Relaxed structures: amorphous Si91Y9 oxynitride with 17% N

A learned potential made each cell by melting and quenching, and DFT then relaxed it at 0 K.

A cell of the glass, with its volume free (N11O54Si33Y3), relaxed in r2SCAN+rVV10:
101
Lattice="11.2124 0 0 0 11.2124 0 0 0 11.2124" pbc="T T T"
Si 9.665 1.969 0.11
O 7.715 8.945 0.116
O 1.806 2.764 0.347
O 3.644 6.276 0.264
O 0.571 10.167 0.518
Si 1.094 8.613 0.573
N 6.307 5.751 0.653
O 11.003 7.629 0.835
O 8.192 1.755 0.94
O 4.994 3.23 1.113
O 5.304 8.142 1.076
Si 9.628 6.918 1.236
N 10.852 1.461 1.261
Y 7.778 4.278 1.309
Si 4.865 6.481 1.29
O 4.23 10.772 1.38
O 9.431 10.366 1.491
Si 8.154 9.379 1.612
Si 10.917 10.963 1.607
Si 1.027 2.397 1.719
O 2.153 8.436 1.72
O 9.84 5.482 2.071
N 6.997 10.451 2.203
Si 7.503 0.894 2.308
O 0.64 3.863 2.255
N 8.587 7.82 2.285
Si 5.322 10.857 2.618
Si 5.416 2.932 2.678
N 5.88 1.298 2.756
N 4.388 6.296 2.923
O 1.72 1.582 2.998
O 6.81 3.702 2.993
Si 11 4.899 3.094
O 0.302 10.693 3.104
O 8.648 1.1 3.42
Y 3.353 8.339 3.439
O 4.235 3.533 3.594
O 0.595 6.145 3.705
O 4.659 10.034 3.795
Si 8.614 7.688 3.989
Si 0.913 0.623 4.095
Si 4.103 5.099 4.082
O 10.245 4.162 4.322
O 9.645 8.859 4.396
O 10.889 1.48 4.69
O 7.162 8.036 4.695
O 9.135 6.368 4.771
Si 9.323 1.109 4.871
O 2.658 5.099 4.879
Si 1.491 6.219 5.123
O 2.175 7.659 5.138
O 5.166 5.274 5.333
O 1.569 11.113 5.431
Si 9.983 5.214 5.561
O 9.176 10.966 5.735
O 8.594 2.198 5.779
Si 9.643 9.438 5.9
N 0.282 5.608 6.314
Si 7.173 7.939 6.327
O 11.133 9.247 6.455
O 9.057 4.518 6.681
Si 5.766 5.414 6.777
O 7.083 6.372 6.754
O 8.562 8.627 6.816
Si 0.994 10.395 6.825
Si 9.07 2.959 7.096
O 5.899 8.6 7.123
O 5.984 4.005 7.527
O 0.087 0.166 7.747
O 10.531 2.61 7.701
O 4.798 6.268 7.839
O 2.109 9.77 7.803
Si 0.583 5.546 8.057
O 1.654 6.69 8.239
O 8.044 2.622 8.29
Si 5.281 7.772 8.378
Si 11.102 1.442 8.684
Si 6.914 3.642 8.805
O 10.373 5.512 8.879
O 3.867 8.283 8.962
O 1.317 4.375 9.114
O 1.351 1.822 9.235
Si 2.55 9.213 9.254
N 7.697 5.013 9.403
Y 3.178 5.852 9.522
N 6.291 7.545 9.727
N 3.625 3.627 9.848
O 10.014 1.229 9.913
Si 2.049 3.106 9.947
Si 9.31 5.062 9.973
O 6.243 2.995 10.101
O 1.585 8.34 10.235
O 2.983 10.457 10.185
O 5.535 10.08 10.421
Si 7.142 6.25 10.494
O 4.486 1.256 10.643
Si 4.761 2.828 10.766
O 9.596 3.625 10.924
Si 6.139 8.709 11.001
Si 4.282 10.947 10.993
N 8.843 6.293 11.076

A cell of the glass, with its volume free (N11O54Si33Y3), relaxed in r2SCAN+rVV10:
101
Lattice="10.985 0 0 0 10.985 0 0 0 10.985" pbc="T T T"
O 8.501 2.638 0.057
O 0.492 6.295 0.092
Si 10.17 5.394 0.296
Si 1.564 7.491 0.333
O 9.02 6.461 0.721
O 7.553 8.668 0.668
Si 5.97 9.019 0.651
O 5.944 2.423 0.763
Si 4.868 3.645 0.886
O 10.158 10.949 1.009
O 3.423 3 1.09
O 1.154 8.9 1.068
N 2.304 0.548 1.166
O 2.722 6.824 1.242
Si 7.471 2.348 1.302
O 5.218 7.727 1.282
O 10.572 4.242 1.351
O 5.645 10.36 1.47
N 7.787 0.841 1.925
Si 1.985 10.018 1.973
Si 2.787 1.912 2.108
O 5.278 4.567 2.14
Si 3.825 7.647 2.099
Si 9.389 0.542 2.329
O 7.647 3.545 2.423
O 3.315 9.165 2.353
Si 0.018 3.324 2.61
O 10.14 1.977 2.663
O 1.525 2.752 2.747
Si 6.681 10.713 2.714
O 7.523 9.398 3.086
O 1.262 10.58 3.244
O 3.792 1.553 3.306
Si 6.391 4.166 3.285
N 4.08 6.863 3.565
O 9.496 10.879 3.811
O 10.768 4.16 3.988
N 6.76 5.619 4.08
N 6.113 0.265 4.184
O 5.745 3.039 4.257
Si 5.071 1.532 4.372
Si 5.546 6.795 4.442
Y 0.312 0.587 4.741
Si 3.168 6.552 5.014
O 6.693 7.799 5.027
Y 7.971 9.704 5.12
O 2.082 7.725 5.23
Si 7.789 6.307 5.315
O 2.353 5.163 5.363
Si 10.152 4.08 5.464
O 0.185 9.604 5.461
O 2.821 10.269 5.547
O 8.77 4.846 5.622
O 8.996 7.334 5.752
O 4.357 1.436 5.854
O 10.064 2.488 5.881
N 4.613 6.487 5.871
Si 1.644 9.135 5.867
Si 3.651 0.206 6.62
O 0.092 4.842 6.629
N 8.278 0.569 6.913
Si 1.74 5.009 6.867
O 7.086 5.997 6.854
Si 9.561 1.562 7.203
Si 5.494 6.135 7.218
O 10.917 0.622 7.31
N 2.447 0.907 7.626
N 1.603 9.198 7.597
O 4.646 10.348 7.607
O 2.23 3.69 7.653
Y 9.293 6.264 7.673
O 2.06 6.371 7.681
O 5.001 4.778 7.88
O 7.369 9.304 7.896
Si 1.147 10.805 8.103
O 5.472 7.317 8.296
Si 2.818 2.386 8.426
O 9.416 2.626 8.445
Si 1.379 7.703 8.41
Si 7.787 10.871 8.356
O 10.806 7.34 8.473
O 4.441 2.507 8.696
Si 6.582 8.275 8.908
Si 5.414 3.773 9.047
O 6.441 0.528 9.075
O 7.06 3.642 9.062
Si 5.047 10.616 9.185
O 7.882 7.36 9.471
O 9.004 10.855 9.496
Si 8.57 3.358 9.616
O 2.107 7.855 9.846
N 0.819 10.805 9.799
O 2.098 2.175 9.875
O 9.507 4.736 9.869
O 3.709 0.081 9.973
N 5.654 9.21 9.974
Si 2.236 0.643 10.479
O 4.953 4.43 10.46
Si 10.236 10.362 10.483
O 9.936 8.747 10.595
Si 8.652 7.823 10.904

A cell of the glass, with its volume free (N11O52Si32Y3), relaxed in r2SCAN+rVV10:
98
Lattice="11.0172 0 0 0 11.0172 0 0 0 11.0172" pbc="T T T"
O 0.22 3.675 0.056
N 3.572 9.998 0.068
O 6.353 10.448 0.144
Si 0.449 10.85 0.097
Si 5.744 5.028 0.151
Si 8.526 5.875 0.456
O 3.083 3.287 0.551
Si 2.334 8.883 0.561
Y 8.084 9.104 0.748
O 0.339 1.204 0.9
O 7.154 5.165 0.875
Si 4.982 10.575 0.897
Si 3.117 4.83 1.064
O 1.056 9.741 1.111
O 4.584 1.252 1.299
Si 10.832 2.698 1.273
O 4.653 5.189 1.355
O 9.244 2.513 1.497
O 2.765 7.767 1.625
O 6.543 7.786 1.606
O 9.394 5.835 1.847
O 5.049 9.778 2.359
O 9.199 8.448 2.534
O 0.422 3.33 2.625
N 2.412 5.193 2.625
O 7.509 0.807 2.682
Si 5.602 8.254 2.743
Si 8.433 2.141 2.844
Si 4.187 1.785 2.942
O 2.725 2.402 2.891
Si 2.846 6.862 2.962
Si 9.352 6.938 3.034
O 7.634 3.487 3.347
Si 1.827 3.682 3.327
O 5.196 2.947 3.412
N 4.426 7.305 3.547
O 10.68 6.579 3.914
O 4.349 0.595 3.969
O 9.456 1.897 4.127
O 1.992 7.605 4.138
O 6.57 8.733 4.096
O 8.171 6.655 4.197
Y 6.293 10.928 4.233
Si 6.446 3.224 4.42
O 1.794 3.593 4.936
Si 0.583 7.396 4.927
O 7.043 1.755 5.147
Si 7.404 7.705 5.105
Si 4.32 7.424 5.232
O 10.856 8.803 5.307
Si 8.699 1.581 5.533
N 6.128 4.144 5.736
O 5.985 7.01 5.72
O 9.003 10.951 5.672
O 3.961 8.832 5.94
N 3.768 6.023 6.013
O 1.022 6.515 6.21
Si 9.707 9.542 6.171
N 8.273 8.546 6.327
Si 1.895 2.956 6.434
Si 5.397 5.441 6.396
O 3.144 1.998 6.802
O 0.542 2.139 6.785
N 8.81 2.508 6.9
Si 2.317 5.838 6.938
O 6.031 9.779 7.064
O 2.077 4.291 7.331
Si 4.479 9.31 7.44
O 10.404 9.818 7.634
O 5.608 1.682 7.654
Si 10.251 2.407 7.723
Si 7.369 9.1 7.729
Si 4.102 1.292 7.931
Y 6.791 3.37 8
N 5.84 5.488 7.975
N 3.64 10.602 8.099
O 2.453 6.568 8.356
O 4.572 8.02 8.402
O 10.562 3.759 8.529
O 8.14 10.221 8.633
O 7.037 7.856 8.67
O 10.084 1.181 8.812
Si 5.708 6.901 8.854
Si 9.701 10.641 8.857
N 3.709 1.489 9.637
O 0.268 5.984 9.706
Si 3.061 10.918 9.706
Si 1.76 6.58 9.794
O 1.431 10.952 9.819
Si 10.556 4.562 9.905
N 5.562 3.539 10.335
O 9.028 4.815 10.313
O 1.784 8.121 10.261
O 5.48 6.438 10.361
O 10.044 10.271 10.446
Si 4.321 2.537 10.806
O 8.6 7.328 10.834
O 2.548 5.686 10.858

A cell of the glass, with its volume free (N11O54Si33Y3), relaxed in r2SCAN+rVV10:
101
Lattice="11.476 0 0 0 11.476 0 0 0 11.476" pbc="T T T"
O 11.47 0.212 0.152
N 5.691 7.825 0.227
O 10.873 6.339 0.257
O 1.456 4.688 0.355
Si 10.012 0.777 0.508
O 2.791 2.346 0.599
O 1.864 7.236 0.576
Si 2.622 8.62 0.694
Si 0.81 6.049 0.942
O 1.637 9.861 0.903
O 5.666 10.408 0.921
O 6.23 1.727 1.237
O 10.302 2.226 1.21
Si 2.254 3.649 1.318
N 8.795 11.368 1.25
O 8.059 3.77 1.473
Si 5.36 7.639 1.826
O 3.518 4.489 1.904
O 3.666 8.337 2.091
Si 6.98 2.727 2.223
Si 9.346 3.059 2.229
O 1.246 3.298 2.541
O 5.324 6.214 2.513
Si 5.841 10.308 2.548
O 0.677 5.861 2.577
O 6.103 8.7 2.815
Si 8.481 0.281 2.854
Si 4.691 4.775 2.931
O 10.236 4.143 3.013
N 8.306 1.975 3.115
O 4.33 10.646 3.075
N 5.914 3.606 3.205
Si 0.331 4.421 3.304
O 7.006 11.107 3.266
Si 3.503 9.316 3.504
O 1.93 9.372 3.735
O 9.658 11.121 3.784
O 4.259 4.712 4.529
O 11.022 1.707 4.652
O 2.35 1.867 4.699
O 4.228 8.76 4.838
Si 5.513 3.65 4.864
N 0.698 4.114 4.945
Si 10.569 0.176 4.995
Si 0.877 2.414 5.237
O 11.326 8.541 5.193
Si 1.135 9.501 5.175
O 0.559 10.995 5.184
Si 3.566 1.345 5.594
N 5.111 2.156 5.589
O 3.715 11.238 5.713
O 6.553 4.454 5.843
Si 3.833 9.647 6.223
O 9.726 11.372 6.316
O 0.216 6.411 6.421
O 2.234 9.27 6.362
Si 0.49 4.847 6.481
O 9.142 7.585 6.466
Si 10.748 7.733 6.495
Y 7.07 8.169 6.672
O 0.921 2.081 6.84
O 10.614 4.212 7.149
O 3.39 1.973 7.224
Si 5.137 2.049 7.336
N 5.033 9.369 7.311
O 1.799 4.385 7.362
Si 6.638 4.721 7.44
N 7.542 10.159 7.533
Si 8.899 11.142 7.675
O 11.273 8.561 7.789
O 5.603 0.628 7.905
Si 1.949 2.824 7.901
O 6.294 6.271 7.875
O 8.156 4.59 7.982
O 8.519 1.222 8.104
N 5.675 3.436 8.15
Si 5.976 10.48 8.191
Si 9.718 4.557 8.424
O 9.936 10.576 8.799
O 10.298 5.872 9.149
Si 10.92 9.346 9.145
Si 8.706 2.072 9.449
N 1.999 2.621 9.479
O 9.711 3.307 9.46
O 0.79 9.917 9.849
Si 5.699 3.106 9.876
N 5.986 10.214 9.878
O 7.183 2.353 10.038
O 4.597 1.954 10.211
Y 6.434 6.352 10.219
O 10.2 8.319 10.165
Si 2.938 1.818 10.535
Si 9.922 6.756 10.486
O 9.209 1.029 10.559
O 2.552 0.227 10.693
O 5.653 4.465 10.679
O 8.388 6.491 10.784
O 3.619 9.102 11.004
Si 5.249 9.372 11.09
Si 1.251 10.844 11.101
Y 7.026 0.375 11.293

A cell of the glass, with its volume free (N10O53Si31Y4), relaxed in r2SCAN+rVV10:
98
Lattice="11.0946 0 0 0 11.0946 0 0 0 11.0946" pbc="T T T"
N 8.192 5.89 0.029
N 2.274 4.698 0.113
Si 3.994 4.291 0.185
Si 2.968 1.81 0.389
O 1.359 2.277 0.449
O 4.951 5.542 0.517
N 10.605 4.146 0.566
N 5.03 10.516 0.558
Si 7.694 7.342 0.714
Si 8.976 4.746 1.032
Si 1.098 3.801 1.066
O 0.112 9.542 1.201
N 4.013 2.914 1.262
O 8.862 8.256 1.341
O 2.7 0.525 1.394
N 8.06 3.396 1.374
Si 4.044 10.815 1.938
Si 5.173 6.27 1.962
O 6.68 6.949 2.001
O 3.966 7.302 2.138
Si 10.119 8.856 2.146
O 9.276 5.511 2.51
Si 7.75 2.341 2.589
O 3.14 9.648 2.558
O 1.329 3.597 2.684
O 7.823 0.712 2.763
O 4.647 0.832 2.945
Si 4.684 2.469 2.863
O 6.245 2.789 3.092
O 5.221 5.185 3.11
O 10.742 7.642 3.054
O 9.535 9.891 3.219
Si 3.642 8.337 3.346
Si 10.188 6.266 3.622
Y 7.253 4.966 3.719
O 5.076 8.9 3.889
Si 8.412 10.771 3.918
O 8.524 2.963 3.968
O 0.342 5.394 4.114
O 4.001 3.008 4.245
Si 0.859 3.869 4.228
O 2.637 7.817 4.433
O 7.346 9.788 4.68
O 10.912 2.78 4.84
O 9.242 0.625 4.945
O 9.136 6.177 4.889
Si 9.394 2.218 5.14
Si 5.989 8.991 5.198
O 2.028 4.102 5.348
Si 3.662 3.949 5.506
O 4.113 5.549 5.582
O 6.652 4.881 5.698
O 6.103 7.443 5.721
Y 2.089 6.775 6.131
Si 5.639 5.966 6.3
O 0.007 7.047 6.367
O 5.301 9.856 6.399
Si 9.743 6.224 6.471
O 8.733 2.516 6.572
O 4.041 3.435 7.006
O 10.282 4.698 6.963
O 6.676 0.792 7.1
O 9.906 9.245 7.431
N 8.507 6.677 7.517
Si 6.207 10.417 7.631
Si 7.613 2.009 7.667
O 2.753 8.131 7.655
O 7.358 9.271 7.761
Si 8.602 8.28 7.94
N 5.352 5.749 7.951
O 6.871 3.231 8.328
Si 4.244 4.515 8.265
O 2.692 5.134 8.418
Si 10.654 4.39 8.484
O 8.5 1.179 8.761
Y 7.319 5.212 9.032
Si 10.399 9.293 8.967
O 0.265 3.017 9.111
Si 2.369 8.397 9.145
O 0.352 5.625 9.201
N 5.6 10.425 9.233
O 0.841 9.036 9.319
O 9.282 4.007 9.379
O 9.198 8.356 9.525
O 4.475 3.878 9.768
Si 1.885 5.606 9.777
O 10.283 10.728 9.751
N 3.21 1.081 10.022
O 3.071 9.59 10.014
Si 8.943 0.527 10.118
O 2.342 7.113 10.123
Si 4.19 10.839 10.101
Si 10.263 3.058 10.387
Si 6.399 9.955 10.74
O 6.752 8.371 10.901
O 7.806 10.808 10.9
O 9.739 1.653 10.978
Y 1.162 10.743 10.994

A cell of the glass, with its volume free (N11O52Si32Y3), relaxed in r2SCAN+rVV10:
98
Lattice="10.9882 0 0 0 10.9882 0 0 0 10.9882" pbc="T T T"
Si 7.74 5.15 0.003
Y 8.447 9.858 0.153
O 7.97 3.575 0.289
Si 10.082 6.908 0.32
N 7.877 0.933 0.902
O 9.432 8.205 0.999
N 3.691 9.926 1.113
Si 3.401 5.888 1.216
O 7.468 6.047 1.32
Si 2.319 8.859 1.284
O 10.721 5.993 1.531
O 2.582 7.261 1.536
O 4.902 6.124 1.734
O 2.851 4.553 1.976
N 3.255 1.677 2.071
Si 4.112 0.219 2.159
O 5.691 0.341 2.428
Si 7.188 0.984 2.416
Si 6.328 6.365 2.414
O 1.348 9.328 2.578
Si 3.311 3.197 2.766
O 10.45 0.81 2.932
O 6.434 7.935 2.947
O 7.095 2.471 3.118
Si 10.537 6.009 3.137
Y 1.503 0.86 3.349
O 8.05 10.809 3.253
O 4.689 3.498 3.552
O 9.084 6.459 3.644
O 3.426 10.558 3.581
N 6.669 5.301 3.726
O 10.925 4.554 3.761
O 0.563 7.09 3.782
O 2.079 3.074 3.945
Si 6.251 3.637 3.92
Si 9.543 10.909 3.882
Si 0.714 8.664 3.973
O 10.286 9.458 4.207
Si 6.19 8.431 4.514
O 4.54 8.374 4.63
Si 7.889 6.109 4.688
Si 0.936 3.879 4.821
Si 3.408 9.53 4.837
N 1.884 8.877 5.235
O 6.394 9.98 5.269
O 9.32 0.593 5.354
N 7.254 7.503 5.429
O 1.352 0.516 5.461
O 6.492 3.31 5.505
O 8.515 4.991 5.695
O 0.258 2.765 5.798
O 1.536 4.902 5.897
O 3.85 10.524 6.059
Si 7.641 3.89 6.487
Si 5.372 10.451 6.491
Si 1.021 1.541 6.603
Si 9.155 1.204 6.796
O 0.81 7.082 6.906
Si 1.775 8.361 6.899
O 8.593 2.676 6.957
Y 7.816 8.738 7.232
Si 1.004 5.529 7.299
O 5.837 0.69 7.404
O 3.271 7.902 7.358
O 5.556 9.125 7.44
O 8.249 0.164 7.64
O 10.643 1.081 7.61
O 2.155 1.925 7.654
O 7.026 4.634 7.762
O 10.554 5.173 7.978
O 8.952 7.288 7.989
O 1.135 9.304 8.061
O 5.577 6.842 8.278
Si 4.575 8.111 8.284
O 2.085 5.225 8.427
O 4.518 4.448 8.493
Si 6.892 0.471 8.638
Si 5.867 5.285 8.651
Si 9.888 6.37 8.904
Si 2.531 1.588 9.261
Si 10.596 0.757 9.424
Si 3.17 4.544 9.388
O 7.03 10.067 9.441
N 3.613 0.385 9.508
O 6.974 1.836 9.475
Si 0.519 8.989 9.605
O 4.257 8.705 9.722
N 10.232 10.151 9.751
O 1.037 1.265 9.876
O 9.471 1.811 9.888
O 2.839 3.068 9.891
N 10.975 7.362 9.856
O 6.365 5.268 10.164
N 9.106 5.846 10.326
Si 3.388 9.997 10.356
O 3.375 5.576 10.621
Si 8.066 2.077 10.707
N 1.801 9.259 10.697
